Relaxed structures: Cmcm Fe3Al2Si4(010) on Pnma SrV2O6(001)

1 cell of Fe3Al2Si4(010) on 1 of SrV2O6(001), with [100] along [010]; the film is strained by +0.7% and −3.0% in the plane and +0.6% along its normal. The learned potential PET-MAD placed the film on the substrate, for up to three pairs of terminations. DFT then relaxed up to 6 Å on each side of the interface, with the rest of the substrate held and the rest of the film rigid, and the same atoms of each slab alone.

The interface (8 Al, 12 Fe, 36 O, 16 Si, 6 Sr and 12 V atoms), relaxed in r2SCAN+rVV10:
90
Lattice="3.6458 0 0 0 9.6631 0 0 0 44.8" pbc="T T F"
O 0.914 5.756 7.183
O 2.735 7.846 7.583
V 0.914 7.253 7.893
O 0.912 9.375 7.915
O 2.737 1.723 7.95
V 2.74 0.059 8.333
Sr 0.911 3.503 8.374
O 0.914 6.96 9.482
O 2.736 4.526 9.838
O 2.739 9.489 9.967
O 0.914 2.119 10.384
V 2.733 4.864 11.456
Sr 0.913 8.419 11.49
O 2.736 6.506 11.691
O 0.912 4.525 11.921
V 0.91 2.475 11.954
O 2.735 2.96 12.24
O 0.911 0.998 12.761
O 2.734 8.665 13.32
O 0.911 6.711 13.866
O 2.734 5.145 14.157
V 2.734 7.193 14.155
O 0.911 3.147 14.368
Sr 2.734 1.269 14.559
V 0.911 4.801 14.622
O 2.734 7.565 15.731
O 0.911 0.264 16.102
O 0.911 5.096 16.247
O 2.734 2.733 16.619
V 0.911 9.632 17.727
Sr 2.734 6.101 17.79
O 0.911 7.979 17.981
O 2.734 0.314 18.193
V 2.734 2.361 18.194
O 0.911 1.88 18.483
O 2.734 3.834 19.03
O 0.911 5.83 19.588
O 2.729 7.761 20.18
V 0.907 7.277 20.455
O 0.904 9.313 20.495
O 2.728 1.644 20.687
Sr 0.904 3.57 20.777
V 2.725 0.005 20.967
O 0.907 6.878 22.026
O 2.722 4.596 22.288
O 2.715 9.338 22.596
O 0.891 2.189 22.836
V 2.638 4.739 23.924
Sr 0.872 8.259 24.053
V 1.023 2.686 24.342
O 0.847 4.607 24.322
O 2.663 6.518 24.801
O 2.815 3.084 25.065
O 0.993 0.906 25.166
Al 2.739 6.349 26.594
Si 0.968 0.643 26.781
Al 2.798 3.538 26.869
Fe 2.767 8.628 27.931
Fe 0.956 4.938 27.98
Fe 2.786 1.304 28.109
Si 0.939 7.223 28.158
Si 0.964 2.687 28.349
Si 0.952 0.034 29.105
Si 2.776 4.989 29.318
Si 2.77 7.532 29.937
Si 2.778 2.426 30.064
Fe 0.954 3.771 30.442
Fe 0.95 6.183 30.379
Fe 2.775 0.123 30.482
Al 0.953 1.485 31.532
Al 0.949 8.397 31.51
Si 2.774 4.959 31.694
Si 2.774 0.123 32.794
Al 0.952 3.584 32.964
Al 0.952 6.321 32.965
Fe 2.775 4.952 34.019
Fe 0.952 1.326 34.059
Fe 0.951 8.578 34.062
Si 2.775 2.663 34.438
Si 2.774 7.238 34.44
Si 2.775 0.119 35.135
Si 0.952 4.952 35.362
Si 0.95 2.413 36.16
Si 0.951 7.49 36.163
Fe 0.953 0.12 36.497
Fe 2.771 3.756 36.463
Fe 2.772 6.149 36.469
Al 2.771 1.46 37.537
Al 2.773 8.444 37.538
Si 0.951 4.959 37.692

The strained slab of Cmcm Fe3Al2Si4(010) alone (8 Al, 12 Fe and 16 Si atoms), relaxed in r2SCAN+rVV10:
36
Lattice="3.6458 0 0 0 9.6631 0 0 0 24" pbc="T T F"
Si 0.92 0.088 6.51
Al 2.742 3.566 6.665
Al 2.742 6.271 6.663
Fe 2.742 1.277 7.734
Fe 0.919 4.917 7.687
Fe 2.742 8.558 7.734
Si 0.919 2.624 8.03
Si 0.919 7.211 8.029
Si 0.919 0.085 8.87
Si 2.742 4.918 9.052
Si 2.742 2.357 9.75
Si 2.742 7.479 9.75
Fe 0.919 3.717 10.148
Fe 0.919 6.118 10.149
Fe 2.742 0.086 10.223
Al 0.919 1.456 11.265
Al 0.919 8.376 11.267
Si 2.743 4.916 11.436
Si 2.742 0.087 12.536
Al 0.92 3.548 12.706
Al 0.92 6.285 12.707
Fe 0.92 1.289 13.8
Fe 2.743 4.915 13.761
Fe 0.918 8.542 13.803
Si 2.743 2.627 14.179
Si 2.742 7.201 14.181
Si 2.743 0.083 14.877
Si 0.92 4.915 15.104
Si 0.918 2.376 15.902
Si 0.919 7.454 15.904
Fe 0.921 0.084 16.239
Fe 2.739 3.719 16.204
Fe 2.74 6.113 16.211
Al 2.739 1.423 17.278
Al 2.741 8.408 17.279
Si 0.919 4.923 17.434

The interface (8 Al, 12 Fe, 36 O, 16 Si, 6 Sr and 12 V atoms), relaxed in r2SCAN+rVV10:
90
Lattice="3.6458 0 0 0 9.6631 0 0 0 44.8" pbc="T T F"
O 0.914 5.756 6.869
O 2.735 7.846 7.269
O 2.737 1.723 7.636
V 0.914 7.253 7.579
O 0.912 9.375 7.601
V 2.74 0.059 8.019
Sr 0.911 3.503 8.06
O 0.914 6.96 9.168
O 2.736 4.526 9.524
O 2.739 9.489 9.653
O 0.914 2.119 10.07
V 2.733 4.864 11.142
Sr 0.913 8.419 11.176
O 2.736 6.506 11.377
V 0.91 2.475 11.64
O 0.912 4.525 11.607
O 2.735 2.96 11.926
O 0.911 0.998 12.447
O 2.734 8.665 13.006
O 0.911 6.711 13.552
O 2.734 5.145 13.843
V 2.734 7.193 13.841
O 0.911 3.147 14.054
Sr 2.734 1.269 14.245
V 0.911 4.801 14.308
O 2.734 7.565 15.417
O 0.911 0.264 15.788
O 0.911 5.096 15.933
O 2.734 2.733 16.305
V 0.911 9.632 17.413
Sr 2.734 6.101 17.476
O 0.911 7.979 17.667
O 2.734 0.314 17.879
V 2.734 2.361 17.88
O 0.911 1.88 18.169
O 2.734 3.834 18.716
O 0.911 5.83 19.274
O 2.736 7.775 19.789
V 0.91 7.309 20.066
O 0.919 9.373 20.059
O 2.734 1.737 20.349
V 2.748 0.076 20.506
Sr 0.9 3.637 20.589
O 0.903 6.888 21.628
O 2.76 9.389 22.12
O 2.672 4.606 22.364
O 0.939 2.432 22.777
Sr 0.985 8.393 23.499
V 2.666 4.79 23.992
O 2.779 6.679 24.328
V 0.726 2.62 24.357
O 0.828 4.619 24.499
O 0.24 0.82 24.645
O 2.59 3.014 25.073
Al 2.926 7.14 26.044
Al 3.051 0.242 26.089
Fe 2.936 2.542 27.228
Fe 1.177 8.519 27.23
Fe 2.954 4.897 27.302
Si 1.161 1.141 27.543
Si 1.129 6.247 27.509
Si 1.127 3.7 28.086
Si 2.99 8.521 28.546
Si 2.979 1.41 29.234
Si 2.967 5.981 29.251
Fe 1.16 0.074 29.626
Fe 2.967 3.683 29.628
Fe 1.15 7.305 29.631
Al 1.152 2.335 30.723
Al 1.146 5.038 30.723
Si 2.974 8.518 30.915
Si 2.973 3.688 32.01
Al 1.15 0.231 32.176
Al 1.15 7.143 32.176
Fe 2.973 8.518 33.209
Fe 1.149 2.492 33.253
Fe 1.149 4.883 33.252
Si 2.972 1.153 33.639
Si 2.973 6.219 33.638
Si 2.971 3.687 34.388
Si 1.149 8.519 34.542
Si 1.148 1.402 35.344
Si 1.146 5.971 35.343
Fe 2.971 0.042 35.648
Fe 2.969 7.334 35.645
Fe 1.147 3.686 35.699
Al 2.971 2.241 36.909
Al 2.969 5.127 36.904
Si 1.149 8.527 36.868
Si 1.151 3.681 38.026

The strained slab of Cmcm Fe3Al2Si4(010) alone (8 Al, 12 Fe and 16 Si atoms), relaxed in r2SCAN+rVV10:
36
Lattice="3.6458 0 0 0 9.6631 0 0 0 25.6" pbc="T T F"
Al 2.961 0.215 6.858
Al 2.961 7.242 6.858
Fe 2.961 2.502 7.936
Fe 2.961 4.955 7.936
Fe 1.138 8.56 7.887
Si 1.138 1.19 8.217
Si 1.138 6.268 8.216
Si 1.138 3.729 8.661
Si 2.961 8.56 9.233
Si 2.961 1.443 9.922
Si 2.961 6.014 9.921
Fe 1.138 0.106 10.323
Fe 2.961 3.729 10.31
Fe 1.138 7.351 10.323
Al 1.138 2.38 11.394
Al 1.138 5.077 11.393
Si 2.961 8.559 11.598
Si 2.961 3.73 12.689
Al 1.138 0.272 12.856
Al 1.139 7.184 12.855
Fe 1.137 2.533 13.932
Fe 1.137 4.924 13.931
Fe 2.961 8.559 13.889
Si 2.961 1.194 14.318
Si 2.961 6.26 14.317
Si 2.959 3.729 15.068
Si 1.138 8.56 15.222
Si 1.136 1.443 16.024
Si 1.135 6.012 16.023
Fe 2.959 0.083 16.328
Fe 2.957 7.375 16.324
Fe 1.135 3.727 16.378
Si 1.137 8.569 17.547
Al 2.959 2.282 17.588
Al 2.958 5.168 17.583
Si 1.139 3.723 18.705

The interface (8 Al, 12 Fe, 36 O, 16 Si, 6 Sr and 12 V atoms), relaxed in r2SCAN+rVV10:
90
Lattice="3.6458 0 0 0 9.6631 0 0 0 44.8" pbc="T T F"
O 0.914 5.756 7.173
O 2.735 7.846 7.572
O 2.737 1.723 7.94
V 0.914 7.253 7.882
O 0.912 9.375 7.905
V 2.74 0.059 8.323
Sr 0.911 3.503 8.363
O 0.914 6.96 9.472
O 2.736 4.526 9.828
O 2.739 9.489 9.956
O 0.914 2.119 10.374
V 2.733 4.864 11.445
Sr 0.913 8.419 11.479
O 2.736 6.506 11.681
V 0.91 2.475 11.943
O 0.912 4.525 11.911
O 2.735 2.96 12.229
O 0.911 0.998 12.751
O 2.734 8.665 13.309
O 0.911 6.711 13.855
O 2.734 5.145 14.146
V 2.734 7.193 14.144
O 0.911 3.147 14.357
Sr 2.734 1.269 14.548
V 0.911 4.801 14.612
O 2.734 7.565 15.72
O 0.911 0.264 16.091
O 0.911 5.096 16.236
O 2.734 2.733 16.608
V 0.911 9.632 17.716
Sr 2.734 6.101 17.78
O 0.911 7.979 17.971
O 2.734 0.314 18.182
V 2.734 2.361 18.184
O 0.911 1.88 18.473
O 2.734 3.834 19.019
O 0.911 5.83 19.577
O 2.743 7.776 20.071
O 0.925 9.377 20.316
V 0.92 7.311 20.376
O 2.73 1.724 20.566
V 2.755 0.067 20.734
Sr 0.894 3.54 20.836
O 0.923 6.997 21.961
O 2.679 4.463 22.443
O 2.783 9.443 22.367
O 0.803 2.148 23.066
Sr 0.99 8.751 23.782
V 2.755 4.664 24.066
O 2.808 6.559 24.343
V 0.584 2.653 24.59
O 2.473 3.034 24.957
O 0.866 4.677 24.987
O 3.642 0.903 25.299
Si 2.997 7.065 25.891
Si 3.258 0.947 26.907
Al 1.109 4.913 26.861
Al 1.206 7.988 27.085
Fe 2.996 6.325 28.06
Fe 1.153 2.685 28.164
Fe 1.304 0.321 28.303
Si 2.983 4.034 28.423
Si 3.071 8.624 28.662
Si 3.046 1.579 29.251
Si 1.188 6.305 29.456
Si 1.195 3.767 30.164
Si 1.225 8.849 30.3
Fe 3.023 5.121 30.568
Fe 3.036 7.489 30.639
Fe 1.226 1.492 30.672
Al 3.046 0.138 31.737
Al 3.03 2.888 31.701
Si 1.217 6.328 31.898
Si 1.215 1.5 32.961
Al 3.039 4.984 33.165
Al 3.038 7.676 33.167
Fe 3.037 0.289 34.225
Fe 3.039 2.705 34.223
Fe 1.215 6.329 34.202
Si 1.216 4.05 34.611
Si 1.215 8.604 34.617
Si 1.216 1.495 35.291
Si 3.038 6.329 35.834
Si 3.036 3.795 36.323
Si 3.038 8.86 36.325
Fe 3.039 1.496 36.64
Fe 1.213 5.091 36.611
Fe 1.214 7.567 36.619
Al 1.213 0.17 37.681
Al 1.21 2.823 37.678

The strained slab of Cmcm Fe3Al2Si4(010) alone (8 Al, 12 Fe and 16 Si atoms), relaxed in r2SCAN+rVV10:
36
Lattice="3.6458 0 0 0 9.6631 0 0 0 25.6" pbc="T T F"
Si 3.058 6.351 6.79
Si 3.058 1.569 7.987
Al 1.235 4.932 7.963
Al 1.235 7.78 7.953
Fe 1.235 0.331 9.218
Fe 1.235 2.709 9.22
Fe 3.058 6.351 9.225
Si 3.058 4.067 9.522
Si 3.058 8.636 9.518
Si 3.058 1.51 10.339
Si 1.235 6.353 10.522
Si 1.235 3.799 11.231
Si 1.235 8.904 11.229
Fe 3.058 5.145 11.634
Fe 3.058 7.557 11.633
Fe 1.235 1.52 11.682
Al 3.058 0.134 12.743
Al 3.058 2.902 12.741
Si 1.237 6.348 12.925
Si 1.235 1.52 13.988
Al 3.058 5.004 14.192
Al 3.058 7.696 14.194
Fe 3.058 2.725 15.25
Fe 1.235 6.35 15.229
Fe 3.057 0.309 15.252
Si 1.236 4.07 15.638
Si 1.235 8.624 15.644
Si 1.236 1.516 16.318
Si 3.058 6.349 16.861
Si 3.056 3.815 17.35
Si 3.058 8.88 17.352
Fe 1.233 5.111 17.638
Fe 1.234 7.587 17.646
Fe 3.059 1.516 17.667
Al 1.233 0.19 18.708
Al 1.23 2.843 18.705
